Relaxed surfaces of Mg2As2O7 (C2/m)

Miller indices refer to the conventional cell with roughly a = 6.6 Å, b = 8.5 Å, c = 4.7 Å, beta = 103.8°. A slab's termination, or an adsorbate's site, needn't be the most stable one. Unless it was free, the lattice is the bulk crystal's, which may come from another functional.

A (110) slab (6 As, 6 Mg and 21 O atoms), relaxed in r2SCAN:
33
Lattice="4.7734 0 0 0.7609 5.3267 0 0 0 28.6567" pbc="T T F"
O 2.183 1.793 7.043
O 4.589 4.758 7.359
Mg 0.789 3.05 7.817
As 3.16 0.822 7.98
O 4.3 1.802 8.77
O 2.07 0.39 9.277
O 1.463 3.357 9.624
As 2.336 4.532 10.429
Mg 4.804 2.111 10.794
O 3.698 3.874 11.153
O 0.657 0.227 11.384
O 3.373 1.303 12.28
O 1.164 3.042 12.273
Mg 4.788 4.711 12.738
As 2.445 2.398 13.131
O 3.372 3.528 13.943
O 1.626 1.5 14.328
O 5.414 4.799 14.714
As 0.807 0.603 15.526
Mg 3.998 3.616 15.919
O 4.652 1.697 16.376
O 2.848 5.286 16.384
O 2.595 2.774 17.273
O 5.088 4.453 17.504
Mg 3.221 0.89 17.863
As 1.677 3.796 18.228
O 2.55 4.97 19.032
O 1.181 2.61 19.38
O 3.725 1.199 19.886
As 4.865 2.178 20.676
Mg 3.224 5.277 20.839
O 4.197 3.569 21.297
O 1.068 1.207 21.614
